Relaxed structures: Ir3Ru on amorphous HfSiO4

The learned potential PET-MAD made the oxide and the electrode by melting and quenching. DFT then relaxed the atoms toward forces of 0.1 eV/Å.

A periodic stack of oxide and electrode (Hf19Ir65O76Ru22Si19), relaxed in r2SCAN:
201
Lattice="10.5 0 0 0 10.5 0 0 0 27.6879" pbc="T T T"
Si 9.869 2.045 0.303
O 1.741 9.555 0.341
O 6.822 7.703 0.464
Hf 8.857 8.688 0.683
O 4.747 9.529 0.776
O 9.671 6.963 0.942
O 3.556 7.048 1.305
Hf 5.46 1.149 1.446
O 5.521 5.281 1.362
Si 6.029 8.769 1.41
O 7.088 10.038 1.471
O 3.282 1.208 1.665
O 2.909 4.472 1.78
O 10.037 1.841 1.886
Hf 1.303 0.249 1.953
Si 3.991 5.657 1.971
O 9.84 9.832 1.982
O 8.407 4.982 2.174
Si 9.325 6.302 2.392
O 7.259 2.026 2.462
O 5.03 2.845 2.513
Hf 6.747 4.045 2.674
Hf 3.105 2.816 2.877
O 8.342 7.554 2.915
O 5.83 8.218 2.908
Hf 8.589 0.651 3.109
O 1.943 9.357 3.152
O 0.15 6.231 3.281
O 1.542 1.524 3.6
O 4.178 5.787 3.572
Si 7.179 8.218 3.866
O 7.607 9.724 4.138
O 6.541 4.696 4.462
Si 2.146 8.956 4.709
O 9.328 1.233 4.766
O 3.499 2.38 4.809
O 3.406 7.939 4.917
Si 3.64 6.334 5.008
Si 2.233 1.432 5.138
O 9.3 5.04 5.106
O 6.913 7.285 5.132
Hf 0.43 6.286 5.252
O 0.83 8.236 5.32
O 2.254 5.583 5.359
O 2.499 10.352 5.503
Si 6.401 5.825 5.631
O 4.839 5.98 6.049
O 1.235 2.025 6.225
Hf 9.869 1.602 6.617
Si 8.879 4.895 6.648
O 7.359 5.446 6.883
O 8.921 3.319 7.046
O 10.062 5.892 7.247
Ir 8.871 10.132 8.313
Ru 2.218 9.746 8.438
Ir 8.448 2.366 8.946
Ir 4.616 2.902 8.887
Ru 8.325 7.718 8.905
Ir 0.325 6.225 9.223
Ir 4.119 0.409 9.346
Ir 0.372 1.018 9.273
Ir 4.327 5.556 9.437
Ir 6.64 9.583 9.651
Ir 6.663 4.308 9.758
Ir 0.062 8.937 9.805
Ru 0.027 3.656 9.93
Ir 2.373 2.438 10.11
Ir 2.437 7.652 10.154
Ir 6.361 1.7 10.35
Ir 6.361 6.992 10.326
Ru 8.701 5.714 10.631
Ru 8.704 0.516 10.736
Ir 2.113 5.071 10.773
Ru 2.162 10.226 10.888
Ir 4.526 8.976 11.183
Ir 4.529 3.771 11.271
Ru 8.456 3.116 11.407
Ir 8.383 8.373 11.387
Ir 0.337 7.09 11.698
Ir 0.292 1.823 11.801
Ir 4.197 1.154 11.912
Ir 4.163 6.479 11.89
Ir 6.662 5.142 12.282
Ir 6.626 10.38 12.278
Ir 10.452 4.481 12.431
Ir 10.494 9.753 12.42
Ir 2.369 3.215 12.792
Ru 2.398 8.472 12.804
Ru 6.287 7.768 12.943
Ir 6.305 2.55 12.954
Ru 8.713 1.271 13.339
Ir 8.701 6.507 13.285
Ir 2.052 0.615 13.507
Ir 2.025 5.888 13.463
Ir 4.438 4.597 13.804
Ir 4.483 9.801 13.805
Ir 8.386 3.893 13.991
Ir 8.322 9.209 13.988
Ru 0.248 2.621 14.325
Ir 0.274 7.904 14.344
Ir 4.16 1.941 14.472
Ir 4.163 7.247 14.476
Ru 6.577 0.702 14.839
Ru 6.554 5.941 14.813
Ru 10.409 0.065 15.029
Ru 10.418 5.274 14.987
Ir 2.306 3.986 15.35
Ir 2.374 9.246 15.389
Ir 6.19 3.363 15.506
Ir 6.208 8.655 15.513
Ir 8.655 1.993 15.915
Ir 8.638 7.337 15.859
Ir 2 1.382 16.046
Ir 2.006 6.66 16.033
Ru 4.449 0.06 16.428
Ir 4.433 5.374 16.356
Ir 8.243 4.775 16.528
Ru 8.279 10.001 16.57
Ir 0.207 3.47 16.925
Ir 0.157 8.71 16.989
Ir 4.06 2.794 17.088
Ru 4.158 8.076 17.133
Ir 6.528 1.476 17.411
Ir 6.468 6.716 17.36
Ir 10.425 0.796 17.624
Ir 10.432 6.136 17.6
Ru 2.389 9.993 17.901
Ir 2.26 4.824 18.037
Ru 6.218 4.106 18.088
Ru 6.163 9.409 18.133
Ir 8.492 2.869 18.439
Ir 8.53 8.041 18.362
Ir 2.028 7.454 18.474
Ir 2.037 2.111 18.638
Ir 4.405 0.909 18.86
Ir 4.468 6.068 18.851
Ru 8.276 5.481 18.955
Ir 0.124 4.161 19.382
Ir 4.025 3.55 19.553
Ir 10.195 1.735 19.902
O 5.915 6.237 20.388
O 6.56 9.275 20.429
O 4.106 0.26 20.877
Si 6.412 7.697 20.88
O 4.886 3.986 21.545
O 2.285 6.603 21.586
Hf 4.185 6.057 21.666
O 7.678 7.311 21.832
O 1.555 10.425 21.791
Si 2.941 0.71 21.889
O 7.67 3.573 21.913
O 5.086 7.964 21.895
Hf 5.65 10.102 22.082
Si 6.098 3.197 22.234
O 10.227 6.992 22.166
O 9.252 9.477 22.15
O 6.23 1.536 22.252
O 2.74 2.244 22.334
O 0.789 4.541 22.348
Si 1.056 6.129 22.481
Si 8.983 7.927 22.491
O 10.149 1.917 22.903
Hf 0.146 10.415 23.145
O 3.773 10.491 23.249
Hf 8.335 2.611 23.491
Hf 1.363 3.051 23.498
O 4.058 5.821 23.626
O 6.588 9.364 23.732
O 6.218 3.498 23.861
O 1.335 6.397 24.084
O 8.801 7.956 24.165
O 0.802 9.077 24.488
O 1.755 1.063 24.571
Si 3.333 0.534 24.748
O 9.256 3.758 24.76
Si 7.341 8.479 24.835
O 2.147 3.98 24.997
O 9.687 0.501 25.084
O 7.387 1.628 25.143
O 4.306 1.704 25.168
Hf 3.106 5.704 25.276
O 6.819 7.123 25.464
Hf 0.173 7.334 25.482
Hf 5.689 2.96 25.756
Si 8.308 0.551 25.926
O 3.088 9.897 25.884
O 9.51 5.898 26.149
O 7.636 9.561 26.081
Si 8.918 4.424 26.216
O 4.683 4.625 26.237
Hf 0.995 10.302 26.234
O 4.408 7.128 26.375
O 7.289 4.439 26.487
O 1.873 7.103 26.484
O 10.07 8.874 26.781
Hf 6.02 6.093 26.949
O 8.685 1.01 27.438
O 0.762 1.399 27.447
O 9.586 3.506 27.386
O 5.817 1.985 27.519
Hf 3.243 8.299 27.53

A periodic stack of oxide and electrode (Hf19Ir65O76Ru22Si19), relaxed in r2SCAN:
201
Lattice="10.5 0 0 0 10.5 0 0 0 27.19" pbc="T T T"
Hf 9.832 4.585 0.174
O 2.473 10.273 0.316
O 5.147 0.707 0.401
O 8.616 0.866 0.529
O 1.623 7.418 0.499
O 1.254 4.105 0.603
O 3.681 5.117 0.6
Hf 5.681 9.296 0.809
O 7.476 8.631 0.854
O 3.434 2.442 1.013
Si 2.737 3.949 1.173
Hf 1.102 9.252 1.254
Hf 8.524 7.202 1.627
O 9.583 2.938 1.832
Si 9.381 1.345 1.866
O 6.109 3.584 1.909
O 0.285 0.558 2.123
O 9.558 5.385 2.088
Hf 5.154 1.953 2.238
O 6.926 6.143 2.153
O 4.464 8.627 2.236
O 6.273 0.198 2.577
O 10.106 8.255 2.605
O 2.838 3.998 2.788
Si 6.492 4.81 2.94
O 2.214 9.699 3.149
O 8.568 1.074 3.254
Si 3.637 8.915 3.535
Hf 9.626 4.066 3.611
Si 7.393 0.01 3.732
O 7.943 8.969 3.691
O 7.704 4.244 3.861
O 5.211 5.165 3.897
O 1.009 2.626 4.118
Si 1.995 3.978 4.141
Si 9.481 8.558 4.103
Hf 1.046 0.554 4.179
O 5.175 2.108 4.175
O 0.898 5.166 4.158
O 3.276 7.565 4.332
O 4.379 9.911 4.579
O 10.194 9.813 4.809
O 9.407 7.211 4.946
O 7.089 0.341 5.28
O 3.122 4.087 5.291
Si 4.595 4.805 5.333
O 2.211 0.323 5.711
O 9.736 4.182 5.737
Si 3.239 7.319 5.943
Si 3.664 10.184 6.024
Hf 5.994 1.871 6.075
O 5.644 3.886 6.142
Hf 0.025 6.032 6.073
O 4.38 6.171 6.231
O 1.797 6.8 6.283
O 3.6 8.711 6.712
O 4.457 0.837 6.822
Ru 7.993 10.057 7.442
Ru 9.971 3.711 7.726
Ir 8.209 1.947 8.031
Ir 6.069 3.778 8.189
Ru 2.758 1.442 8.344
Ir 10.329 9.311 8.375
Ir 4.206 5.643 8.571
Ir 10.181 6.367 8.649
Ir 1.759 3.696 8.934
Ir 8.139 4.898 8.919
Ir 0.185 1.501 9.039
Ir 6.234 9.348 9.208
Ru 8.362 8.058 9.326
Ru 3.913 8.05 9.614
Ir 6.303 1.641 9.703
Ir 1.896 9.816 9.739
Ru 8.554 0.062 9.796
Ir 4.131 3.279 9.78
Ir 1.949 6.2 9.84
Ir 6.335 6.674 9.835
Ir 4.26 0.123 9.965
Ir 10.234 4.192 10.413
Ru 0.196 8.02 10.578
Ru 2.223 1.747 10.779
Ir 6.459 4.051 10.787
Ir 8.546 2.288 11.07
Ru 4.258 5.821 11.052
Ir 8.758 6.234 11.092
Ir 0.051 10.449 11.532
Ir 2.305 4.213 11.584
Ir 5.427 8.487 11.841
Ir 6.865 0.262 11.864
Ir 2.573 7.741 11.881
Ru 8.485 8.743 11.936
Ir 4.812 1.811 11.96
Ir 3.101 10.299 12.22
Ir 0.302 2.505 12.45
Ir 0.545 5.947 12.493
Ru 6.498 6.098 12.517
Ir 8.909 4.291 12.838
Ru 4.639 4.224 12.954
Ru 6.99 2.62 13.186
Ir 0.3 8.426 13.19
Ru 8.92 0.938 13.332
Ir 2.764 2.256 13.429
Ir 4.233 6.763 13.581
Ir 8.76 6.827 13.731
Ir 5.078 10.229 13.938
Ir 1.045 0.313 13.954
Ir 2.328 4.77 14.182
Ru 6.454 8.048 14.252
Ir 2.746 8.871 14.321
Ir 8.723 9.266 14.557
Ru 5.01 2.351 14.733
Ir 7.231 4.944 14.805
Ir 10.312 5.169 15.025
Ir 0.855 2.713 15.105
Ir 8.766 2.907 15.063
Ru 7.172 0.849 15.252
Ir 4.695 4.875 15.439
Ir 3.122 0.774 15.611
Ir 0.559 8.808 15.822
Ir 2.873 6.709 15.864
Ir 9.789 0.681 16.026
Ir 4.607 8.73 16.045
Ru 8.908 7.136 16.429
Ru 6.258 6.687 16.533
Ir 7.151 9.095 16.536
Ru 2.08 4.355 16.721
Ir 5.344 2.014 17.162
Ir 0.679 6.347 17.218
Ir 6.533 4.271 17.35
Ir 9.138 4.54 17.307
Ir 7.992 2.146 17.451
Ir 1.477 0.108 17.562
Ir 0.297 2.531 17.569
Ir 2.819 2.256 17.8
Ir 4.197 5.698 17.931
Ir 2.634 8.205 17.886
Ir 4.165 10.379 17.982
Ir 10.378 8.595 18.229
Ir 6.739 0.139 18.401
Ir 5.132 8.055 18.497
Ir 7.832 8.384 18.794
Ru 4.592 3.553 18.953
Ru 9.323 6.345 19.026
Ir 6.689 6.092 19.103
O 0.629 8.95 20.233
O 0.031 1.247 20.415
O 4.522 3.195 21.014
O 10.028 3.805 21.076
O 7.717 5.133 21.146
O 9.969 6.486 21.085
Si 0.162 10.282 21.05
Si 0.303 2.462 21.494
O 1.905 2.728 21.466
Si 9.245 5.115 21.632
Hf 5.855 4.628 21.7
O 9.302 9.62 21.727
Si 3.41 2.49 21.983
Hf 0.57 7.898 22.129
O 3.684 0.914 22.18
O 4.656 5.971 22.332
O 2.578 8.191 22.344
O 1.173 10.133 22.343
O 10.22 1.798 22.863
O 1.331 6.115 23.066
O 9.413 5.148 23.256
Hf 3.077 9.998 23.35
O 3.673 3.304 23.37
O 6.616 4.107 23.437
O 6.943 0.33 23.466
Hf 3.332 6.758 23.498
Hf 8.558 9.645 23.527
O 7.338 8.104 23.677
O 1.028 3.65 23.899
O 4.6 8.429 23.931
Si 0.387 5.089 23.957
O 10.164 8.241 23.966
Hf 0.612 1.849 24.639
Si 6.052 8.077 24.661
O 2.025 0.383 24.79
O 4.609 0.643 24.841
Si 6.219 0.464 24.886
Si 3.527 3.703 24.934
O 9.36 0.396 25.026
O 3.254 5.314 25.027
O 5.958 6.544 25.221
O 2.237 7.668 25.159
Hf 6.521 4.606 25.309
O 0.259 5.536 25.504
O 6.402 9.447 25.62
O 7.12 1.562 25.733
O 2.463 2.715 25.68
O 4.933 3.466 25.708
Hf 0.282 7.658 25.879
O 9.846 2.535 26.125
Si 8.681 1.357 26.176
Hf 3.449 1.101 26.543
O 8.019 4.337 26.494
Hf 3.242 6.745 26.759
O 4.601 8.069 26.876
O 10.376 9.243 26.943
O 9.378 6.67 27.112

A periodic stack of oxide and electrode (Hf19Ir65O76Ru22Si19), relaxed in r2SCAN:
201
Lattice="10.5 0 0 0 10.5 0 0 0 26.9753" pbc="T T T"
O 5.722 10.031 0.013
Hf 1.426 2.731 0.204
O 3.606 5.977 0.405
O 9.997 2.591 0.508
Hf 10.319 6.965 0.557
Si 2.247 9.625 0.7
O 1.308 8.322 0.771
O 8.212 10.345 0.871
O 1.432 0.459 1.33
O 5.574 7.787 1.421
Si 5.227 9.373 1.425
O 8.934 7.802 1.523
O 3.623 9.526 1.585
O 2.476 3.043 1.874
O 0.289 5.603 1.936
O 7.811 3.661 1.995
Hf 4.479 6.352 2.069
O 5.003 4.174 2.166
Hf 8.359 9.37 2.639
O 6.138 9.979 2.621
Si 3.736 3.168 2.803
Si 6.531 4.196 2.828
Si 0.807 0.475 2.911
O 10.225 9.811 3.064
O 4.557 1.858 3.175
O 6.496 5.803 3.203
O 0.066 1.871 3.255
O 3.25 7.074 3.374
Si 0.047 5.728 3.517
O 7.906 0.814 3.819
O 2.088 0.277 3.877
Hf 8.832 2.526 3.886
O 8.964 5.573 3.888
O 3.325 4.042 4.094
O 0.679 7.109 4.078
O 7.755 8.014 4.092
Hf 5.84 0.83 4.232
O 6.699 3.326 4.169
O 0.724 4.48 4.333
Si 7.643 6.458 4.32
Si 2.212 7.257 4.62
O 4.517 10.001 4.756
Si 2.15 4.47 5.141
Si 2.95 10.131 5.089
O 2.367 8.649 5.397
O 2.449 5.991 5.613
O 8.665 2.756 5.796
O 7.202 5.864 5.771
O 5.77 1.743 6.115
Hf 6.666 3.862 6.31
O 2.848 0.627 6.379
O 2.136 3.409 6.353
O 4.76 4.102 6.445
Hf 3.871 2.374 6.979
Ir 9.012 1.83 7.66
Ru 7.563 6.349 7.93
Ru 6.5 1.972 8.175
Ir 1.367 3.856 8.296
Ru 2.543 10.233 8.346
Ru 10.388 6.185 8.512
Ru 9.192 4.044 8.61
Ir 10.414 10.413 8.621
Ir 4.953 6.044 8.785
Ir 7.707 10.382 8.866
Ir 5.019 0.089 9.082
Ir 8.98 8.218 9.101
Ir 6.7 4.282 9.218
Ir 6.351 8.232 9.192
Ir 1.164 8.304 9.186
Ir 2.416 5.964 9.295
Ir 3.739 8.235 9.271
Ir 3.113 2.009 9.507
Ru 0.304 2.147 9.742
Ru 8.243 1.948 10.267
Ir 8.499 5.877 10.299
Ir 5.507 2.377 10.498
Ir 0.373 4.752 10.543
Ru 1.574 0.095 10.741
Ir 3.844 4.421 10.731
Ru 9.342 10.152 10.939
Ir 5.903 5.93 11.3
Ir 6.587 0.031 11.387
Ir 10.225 7.494 11.371
Ir 2.355 7.795 11.37
Ru 3.973 0.475 11.468
Ir 7.574 8.073 11.547
Ir 4.973 8.424 11.58
Ir 1.97 2.769 11.74
Ir 7.584 3.919 11.719
Ir 9.918 2.869 12.163
Ru 1.902 5.488 12.439
Ru 8.341 0.996 12.974
Ir 9.755 5.396 13.046
Ir 0.409 0.674 13.142
Ir 5.97 2.151 13.053
Ir 9.251 9.028 13.227
Ir 2.529 9.682 13.153
Ir 3.714 4.087 13.379
Ru 6.166 4.755 13.596
Ru 6.265 7.26 13.627
Ir 5.224 10.104 13.623
Ir 3.586 7.287 13.662
Ir 0.924 7.523 13.733
Ru 3.468 1.607 13.754
Ir 1.187 3.019 14.223
Ir 8.245 3.414 14.203
Ir 2.078 5.448 15.081
Ir 9.203 7.094 15.097
Ir 7.022 1.163 15.244
Ir 5.005 3.04 15.349
Ir 7.503 9.08 15.311
Ir 9.739 1.647 15.449
Ru 4.657 5.703 15.384
Ir 1.755 0.765 15.505
Ir 10.296 9.512 15.486
Ir 10.102 4.667 15.635
Ir 4.972 8.388 15.622
Ir 2.42 8.78 15.619
Ir 7.246 5.63 15.668
Ir 4.465 0.476 15.933
Ru 1.298 2.859 16.834
Ir 7.234 3.325 16.772
Ir 0.663 7.272 16.811
Ir 3.363 4.203 17.162
Ir 3.174 6.821 17.254
Ir 6.693 7.541 17.392
Ru 8.96 8.522 17.443
Ir 6.488 10.331 17.498
Ir 9.162 0.467 17.6
Ir 8.947 5.975 17.683
Ru 1.137 9.766 17.7
Ir 5.635 5.201 17.787
Ru 3.794 9.367 17.796
Ir 5.192 2.204 17.856
Ir 9.524 3.311 17.916
Ru 2.968 1.272 17.968
Ir 1.015 5.094 17.995
Ir 0.683 1.548 18.821
Ru 7.522 1.872 18.803
Ir 4.875 7.517 19.034
Ir 7.47 4.362 19.271
O 1.655 5.626 20.015
O 0.989 8.668 20.123
Si 1.091 7.077 20.54
O 3.679 0.582 20.709
O 6.471 10.323 20.669
O 9.132 9.899 20.753
O 10.091 6.718 20.962
O 0.999 0.567 21.092
O 6.631 4.969 21.102
O 2.349 2.928 21.172
O 7.458 7.813 21.171
O 4.577 8.583 21.231
Si 0.176 9.65 21.205
Si 7.694 9.389 21.283
Si 4.926 10.174 21.254
Si 2.416 1.341 21.416
Hf 8.347 6.017 21.414
O 2.062 7.104 21.897
Hf 2.01 4.74 21.98
O 3.869 5.387 22.073
O 8.999 4.384 22.604
O 0.143 8.999 22.676
O 5.075 0.225 22.774
O 8.571 1.609 22.85
Hf 5.566 4.613 22.756
Hf 4.049 7.462 22.879
O 7.538 9.639 22.926
O 6.251 2.844 22.987
O 2.562 1.213 23.099
O 0.412 2.761 23.122
Si 9.292 2.936 23.281
O 0.714 5.672 23.375
O 5.846 6.537 23.368
O 2.735 9.027 23.455
Hf 6.778 1.089 23.615
O 8.439 6.665 23.571
O 2.591 3.78 23.837
Hf 1.181 7.707 23.797
Si 1.761 2.394 23.965
Hf 7.047 8.064 24.09
O 5.114 8.731 24.336
O 2.944 6.676 24.45
Hf 9.643 5.462 24.599
Hf 3.818 10.298 24.56
O 5.001 4.366 24.836
O 9.024 3.419 24.862
O 4.973 1.53 24.961
O 7.527 0.668 25.398
O 1.537 1.774 25.4
O 0.054 7.183 25.402
Hf 3.116 5.075 25.694
Si 5.075 2.967 25.754
O 7.623 8.595 25.852
O 1.277 4.519 26.249
O 2.746 9.931 26.166
O 3.656 3.178 26.522
O 6.467 3.067 26.562
O 8.976 5.399 26.583
Si 7.329 10.06 26.553
Hf 8.407 3.51 26.914

A periodic stack of oxide and electrode (Hf19Ir65O76Ru22Si19), relaxed in r2SCAN:
201
Lattice="10.5 0 0 0 10.5 0 0 0 26.7288" pbc="T T T"
O 8.742 2.008 0.178
O 3.51 3.446 0.151
Si 10.325 1.767 0.26
O 0.111 0.165 0.449
O 1.285 4.852 0.472
O 9.435 6.742 0.451
O 3.171 10.261 0.595
O 6.186 2.671 0.709
Hf 4.497 1.647 0.788
Si 7.712 2.82 1.143
O 8.169 4.353 1.178
Hf 0.689 6.595 1.176
O 6.764 7.484 1.218
O 0.336 2.463 1.648
O 9.143 8.977 1.644
O 3.121 5.743 1.807
O 1.323 8.751 1.801
Si 10.478 9.806 1.842
Hf 2.161 3.581 1.9
Si 2.899 9.407 1.975
Hf 8.232 6.074 2.13
O 4.079 8.343 2.053
O 5.573 0.614 2.218
O 3.148 1.96 2.242
O 7.901 2.022 2.653
O 10.16 6.037 2.875
O 10.475 0.202 3.154
Hf 5.662 8.255 3.277
Si 6.545 1.239 3.359
Si 3.568 5.745 3.428
O 2.82 10.174 3.386
O 1.096 3.681 3.599
O 3.604 4.119 3.612
O 7.432 4.963 3.609
O 7.628 7.596 3.644
Hf 10.171 2.218 3.745
O 4.966 6.475 3.705
O 2.228 6.326 4.121
O 7.051 10.326 4.065
O 5.984 2.192 4.508
O 10.041 8.348 4.617
O 9.44 3.838 4.838
O 4.742 9.064 4.789
Hf 0.578 5.453 4.857
Si 8.59 7.758 4.949
Si 3.413 9.95 4.916
O 1.071 1.508 4.983
Hf 2.868 2.714 4.998
Si 8.061 4.71 5.041
O 9.045 0.719 5.393
Hf 0.285 10.08 5.396
O 8.768 6.197 5.502
O 3.649 0.878 5.64
O 2.134 9.229 5.614
Si 7.631 10.403 5.625
O 1.704 4.08 5.866
O 7.874 8.811 5.975
O 7.179 4.125 6.23
O 4.17 3.308 6.414
Hf 5.992 2.565 6.623
O 6.691 0.637 6.677
Ir 0.837 6.713 7.228
Ir 1.366 9.296 7.656
Ru 1.233 4.127 7.754
Ir 3.196 0.693 8.098
Ir 3.135 6.007 8.197
Ru 7.763 6.333 8.283
Ru 3.668 3.4 8.518
Ru 9.678 8.232 8.64
Ir 9.674 3.017 8.687
Ir 3.74 8.642 8.704
Ir 5.507 5.314 9.071
Ir 10.083 5.622 9.137
Ru 5.591 10.449 9.112
Ru 10.131 0.297 9.159
Ir 1.543 2.201 9.537
Ir 6.063 2.637 9.482
Ir 6.086 7.893 9.529
Ir 1.527 7.456 9.714
Ir 7.942 9.729 9.98
Ir 7.935 4.445 10.072
Ir 1.976 10.153 10.122
Ru 2.007 4.811 10.158
Ru 3.931 1.489 10.455
Ir 8.36 1.787 10.543
Ir 3.908 6.744 10.609
Ir 8.404 7.103 10.666
Ir 10.301 3.707 11.082
Ir 4.341 4.04 11.082
Ir 10.346 8.919 11.115
Ru 4.406 9.398 11.136
Ir 6.23 0.702 11.598
Ru 0.305 1.06 11.606
Ir 6.223 5.933 11.617
Ru 0.29 6.3 11.708
Ir 2.16 2.958 12.09
Ru 2.204 8.216 12.099
Ir 6.709 3.304 12.181
Ir 6.692 8.562 12.169
Ir 8.614 10.42 12.555
Ru 2.668 0.281 12.672
Ir 8.597 5.155 12.65
Ru 2.635 5.581 12.701
Ir 4.497 2.139 13.092
Ir 9.043 2.523 13.174
Ir 4.516 7.415 13.17
Ir 9.063 7.785 13.212
Ir 0.48 4.422 13.601
Ir 0.497 9.689 13.584
Ir 4.967 4.755 13.675
Ir 4.995 10.067 13.663
Ir 0.98 7.042 14.103
Ru 6.886 1.367 14.22
Ir 0.961 1.813 14.18
Ir 6.882 6.646 14.153
Ru 2.813 3.627 14.637
Ir 2.834 8.924 14.659
Ir 7.339 9.292 14.708
Ir 7.391 4.008 14.762
Ir 9.294 0.637 15.034
Ru 3.247 1.02 15.146
Ir 9.233 5.938 15.204
Ir 3.232 6.214 15.291
Ir 5.175 2.803 15.517
Ru 9.742 3.312 15.633
Ir 5.213 8.153 15.686
Ir 9.701 8.627 15.723
Ir 5.563 5.326 16.163
Ir 1.095 10.348 16.221
Ir 1.165 4.999 16.38
Ru 1.389 7.633 16.536
Ir 7.438 0.465 16.803
Ir 1.648 2.319 16.756
Ir 7.605 8.142 17.09
Ru 7.536 3.119 17.226
Ir 3.522 4.008 17.258
Ir 9.697 1.595 17.449
Ir 3.357 8.618 17.438
Ir 3.272 0.532 17.665
Ir 7.551 5.661 17.743
Ir 9.793 6.873 17.65
Ir 5.474 1.705 17.753
Ir 5.672 9.566 17.835
Ir 9.661 4.258 17.988
Ru 2.674 6.228 18.146
Ir 5.207 6.948 18.09
Ru 5.587 4.24 18.541
Ir 1.479 3.938 18.851
O 10.236 8.055 19.683
O 8.054 9.622 20.303
O 6.505 1.226 20.405
O 4.845 3.312 20.455
Si 9.534 9.214 20.643
O 1.669 3.406 20.845
Si 0.417 7.296 21.007
O 0.066 10.359 21.035
O 0.212 5.739 21.106
Si 6.067 2.553 21.225
O 5.594 9.351 21.217
Si 6.88 10.349 21.16
O 1.727 8.062 21.485
O 7.316 3.495 21.59
O 2.901 0.724 21.664
Hf 3.323 2.648 21.773
O 9.657 8.081 21.958
O 3.148 4.888 22.314
Hf 1.587 9.972 22.26
O 4.442 7.25 22.43
Hf 1.017 4.56 22.485
O 5.268 2.132 22.62
Si 5.504 8.467 22.573
O 7.373 0.172 22.664
O 6.951 7.839 22.848
Si 4.204 5.802 23.102
O 10.296 3.181 23.315
Hf 7.273 4.081 23.451
O 5.541 5.054 23.542
O 2.218 2.889 23.555
O 8.671 5.423 23.643
O 0.841 0.604 23.72
O 0.908 6.297 23.746
Hf 8.634 7.34 23.672
O 5.032 9.517 23.76
Si 0.816 2.166 24.084
O 2.317 8.713 24.167
Hf 6.464 0.773 24.353
O 3.364 6.183 24.523
O 7.267 2.528 24.592
Si 1.95 7.163 24.589
O 9.646 8.448 24.966
Hf 3.798 9.558 25.415
O 7.287 7.285 25.483
O 4.692 0.854 25.558
O 0.645 2.283 25.707
O 7.37 10.164 25.713
O 1.944 7.154 26.226
O 4.852 8.15 26.152
Hf 3.4 5.366 26.538
Si 6.034 7.099 26.511
Hf 8.468 8.714 26.469
O 5.344 5.66 26.593
